Relaxed point defects in YZrRu2 (P4/mmm)

Each is one defect in a periodic cell, named by the atoms that it adds and removes. Nearby atoms may have rearranged, and its site needn't be the most stable one. Unless it was free, the lattice is the bulk crystal's, which may come from another functional.

Sr in place of one Zr atom (Ru24SrY12Zr11), relaxed in r2SCAN:
48
Lattice="6.6161 -3.3081 -6.7243 6.6161 3.3081 6.7243 3.3081 -6.6161 6.7243" pbc="T T T"
Y 6.621 -3.308 -6.715
Sr 6.622 -3.305 -3.36
Ru 8.359 -5.044 -1.774
Ru 4.884 -1.568 -1.77
Ru 8.359 -1.572 -1.769
Y 6.614 -6.608 -0.002
Y 9.937 -6.618 0.006
Y 3.315 -3.311 0
Y 6.621 -3.302 -0.006
Y 9.928 -3.312 -0.002
Ru 8.191 -8.183 1.777
Ru 11.67 -8.189 1.778
Ru 4.966 -4.958 1.813
Ru 11.586 -4.96 1.817
Ru 8.269 -4.947 1.811
Ru 1.742 -1.734 1.774
Ru 4.981 -1.651 1.811
Ru 11.5 -1.73 1.773
Ru 8.261 -1.648 1.81
Zr 6.611 -6.601 3.364
Zr 9.93 -6.589 3.365
Zr 13.248 -6.61 3.366
Zr 3.324 -3.317 3.364
Zr 6.621 -3.3 3.356
Zr 9.919 -3.308 3.362
Zr 13.237 -3.329 3.363
Zr 3.341 0.001 3.364
Zr 6.621 0.003 3.364
Zr 9.902 0.005 3.365
Ru 4.968 -4.96 4.915
Ru 11.581 -4.959 4.911
Ru 14.898 -4.971 4.917
Ru 8.271 -4.948 4.909
Ru 4.982 -1.653 4.909
Ru 11.497 -1.729 4.95
Ru 8.263 -1.648 4.908
Ru 4.981 1.654 4.919
Ru 8.262 1.657 4.917
Y 6.62 -6.607 6.729
Y 9.929 -6.609 6.725
Y 13.239 -6.607 6.73
Y 6.629 -3.299 6.72
Y 9.922 -3.311 6.733
Y 6.621 -0.001 6.727
Ru 8.287 -4.962 8.544
Ru 11.568 -4.957 8.544
Ru 8.28 -1.663 8.543
Zr 9.93 -3.31 10.097

Sr in place of one Ru atom (Ru23SrY12Zr12), relaxed in r2SCAN:
48
Lattice="6.6161 -3.3081 -6.7243 6.6161 3.3081 6.7243 3.3081 -6.6161 6.7243" pbc="T T T"
Zr 6.543 -3.377 -3.277
Ru 8.274 -1.65 -1.853
Ru 8.265 -4.969 -1.796
Ru 4.958 -1.66 -1.797
Y 9.845 -6.519 -0.088
Y 3.396 -0.093 -0.092
Y 6.61 -6.612 0.006
Y 6.625 -3.3 0.019
Y 9.928 -3.277 0.033
Y 6.637 -0.002 0.03
Y 9.91 0.012 0.03
Sr 11.586 -8.266 1.645
Ru 8.297 -8.262 1.83
Ru 4.97 -4.961 1.802
Ru 11.583 -4.979 1.829
Ru 8.264 -4.942 1.818
Ru 4.979 -1.667 1.818
Ru 11.57 -1.651 1.826
Ru 1.659 -1.631 1.834
Ru 8.273 -1.646 1.835
Zr 6.605 -6.608 3.343
Zr 3.317 -3.331 3.339
Zr 6.618 -3.309 3.342
Zr 9.932 -3.285 3.368
Zr 13.235 -3.307 3.366
Zr 3.39 -0.082 3.448
Zr 6.635 0 3.373
Zr 9.912 0.014 3.371
Zr 9.856 -6.526 3.45
Zr 13.312 -6.539 3.452
Ru 4.966 -4.962 4.918
Ru 8.284 -4.958 4.913
Ru 14.883 -4.962 4.912
Ru 11.585 -4.939 4.936
Ru 4.969 -1.644 4.913
Ru 8.285 -1.647 4.915
Ru 11.582 -1.648 4.926
Ru 4.975 1.647 4.929
Ru 8.274 1.644 4.907
Y 6.71 -3.224 6.632
Y 6.537 3.228 6.632
Y 9.946 -3.318 6.73
Y 6.622 0.005 6.746
Y 9.923 -0.018 6.732
Ru 11.583 -4.958 8.54
Ru 8.288 -1.652 8.542
Ru 8.255 -4.965 8.553
Zr 9.95 -3.313 10.067
